Relaxed surfaces of TiMgGa2 (P4/mmm)

Miller indices refer to the conventional cell with roughly a = 2.9 Å, c = 8.1 Å. A slab's termination, or an adsorbate's site, needn't be the most stable one. Unless it was free, the lattice is the bulk crystal's, which may come from another functional.

A (001) slab (8 Ga, 4 Mg and 4 Ti atoms), relaxed in r2SCAN:
16
Lattice="2.883 0 0 0 5.7659 0 0 0 30.7499" pbc="T T F"
Mg 0 0 7.597
Ga 1.441 1.51 9.448
Ga 1.441 4.256 9.448
Ti 0 0 11.34
Ti 0 2.883 11.359
Ga 1.441 1.438 13.254
Ga 1.441 4.328 13.254
Mg 0 0 15.375
Mg 0 2.883 15.375
Ga 1.441 1.445 17.496
Ga 1.441 4.321 17.496
Ti 0 0 19.391
Ti 0 2.883 19.41
Ga 1.441 1.373 21.302
Ga 1.441 4.393 21.302
Mg 0 2.883 23.153

A (001) slab (4 Ga, 2 Mg and 2 Ti atoms), relaxed in r2SCAN with the first 4 atoms held:
8
Lattice="2.883 0 0 0 2.883 0 0 0 28.6374" pbc="T T F"
Ti 0 0 11.362
Ga 1.441 1.441 13.262
Mg 0 0 15.375
Ga 1.441 1.441 17.487
Mg 0 0 7.434
Ga 1.441 1.441 9.506
Ti 0 0 19.416
Ga 1.441 1.441 21.145

A (102) slab (14 Ga, 7 Mg and 7 Ti atoms), relaxed in r2SCAN:
28
Lattice="2.883 0 0 0 9.8816 0 0 0 28.8718" pbc="T T F"
Ga 1.441 0.639 7.174
Mg 0 3.35 7.192
Ga 1.441 5.861 7.394
Ti 0 8.18 7.575
Mg 0 1.628 9.667
Ga 1.441 4.159 9.728
Ti 0 6.554 9.824
Ga 1.441 8.943 9.761
Ga 1.441 2.493 12.135
Ti 0 4.848 12.092
Ga 1.441 7.232 12.074
Mg 0 9.82 12.107
Ti 0 3.153 14.436
Ga 1.441 5.532 14.378
Mg 0 8.094 14.436
Ga 1.441 0.774 14.494
Ga 1.441 3.812 16.737
Ti 0 1.458 16.78
Mg 0 6.367 16.764
Ga 1.441 8.955 16.798
Ti 0 9.633 19.048
Ga 1.441 2.147 19.144
Ga 1.441 7.244 19.11
Mg 0 4.678 19.204
Ti 0 8.007 21.297
Ga 1.441 0.444 21.478
Mg 0 2.955 21.68
Ga 1.441 5.667 21.698

A (110) slab (14 Ga, 7 Mg and 7 Ti atoms), relaxed in r2SCAN:
28
Lattice="4.0771 0 0 0 8.025 0 0 0 26.9313" pbc="T T F"
Mg 0 4.012 7.06
Ga 2.039 1.867 7.324
Ga 2.039 6.158 7.324
Ti 0 0 7.432
Mg 2.039 4.012 9.313
Ti 2.039 0 9.43
Ga 0 1.918 9.355
Ga 0 6.107 9.355
Ti 0 0 11.442
Ga 2.039 1.914 11.435
Mg 0 4.012 11.403
Ga 2.039 6.111 11.435
Ti 2.039 0 13.466
Ga 0 1.915 13.466
Mg 2.039 4.012 13.466
Ga 0 6.11 13.466
Ti 0 0 15.489
Ga 2.039 1.914 15.496
Mg 0 4.012 15.529
Ga 2.039 6.111 15.496
Ti 2.039 0 17.501
Ga 0 1.918 17.576
Mg 2.039 4.012 17.619
Ga 0 6.107 17.576
Ti 0 0 19.5
Ga 2.039 1.867 19.608
Ga 2.039 6.158 19.608
Mg 0 4.012 19.871

A (103) slab (28 Ga, 14 Mg and 14 Ti atoms), relaxed in r2SCAN:
56
Lattice="2.883 0 0 0 23.5968 0 0 0 28.4263" pbc="T T F"
Mg 0 3.564 7.429
Ga 1.441 5.895 7.788
Ga 1.441 17.531 8.096
Ga 1.441 21.966 8.41
Ga 1.441 10.279 8.458
Ti 0 7.967 8.673
Ti 0 19.668 8.665
Mg 0 0.807 9.047
Mg 0 12.735 9.057
Ga 1.441 15.052 9.679
Ga 1.441 3.185 9.9
Ti 0 5.509 10.308
Ti 0 17.277 10.387
Ga 1.441 7.81 10.932
Ga 1.441 19.583 10.962
Mg 0 10.356 11.088
Mg 0 22.131 11.08
Ga 1.441 1.033 11.758
Ga 1.441 12.777 11.794
Ti 0 15.11 12.226
Ti 0 3.393 12.321
Ga 1.441 5.757 12.646
Ga 1.441 17.471 12.7
Mg 0 8.304 13.31
Mg 0 20.077 13.339
Ga 1.441 22.562 13.702
Ga 1.441 10.756 13.758
Ti 0 1.232 14.213
Ti 0 13.03 14.213
Ga 1.441 3.498 14.724
Ga 1.441 15.304 14.668
Mg 0 5.983 15.087
Mg 0 17.756 15.116
Ga 1.441 8.589 15.726
Ga 1.441 20.303 15.78
Ti 0 22.667 16.106
Ti 0 10.95 16.201
Ga 1.441 13.283 16.633
Ga 1.441 1.43 16.669
Mg 0 3.929 17.346
Mg 0 15.704 17.338
Ga 1.441 6.477 17.465
Ga 1.441 18.25 17.494
Ti 0 8.783 18.04
Ti 0 20.551 18.119
Ga 1.441 22.875 18.526
Ga 1.441 11.008 18.747
Mg 0 1.656 19.379
Mg 0 13.325 19.37
Ti 0 6.392 19.762
Ti 0 18.093 19.754
Ga 1.441 4.094 20.016
Ga 1.441 15.781 19.969
Ga 1.441 8.529 20.331
Ga 1.441 20.165 20.638
Mg 0 22.496 20.997
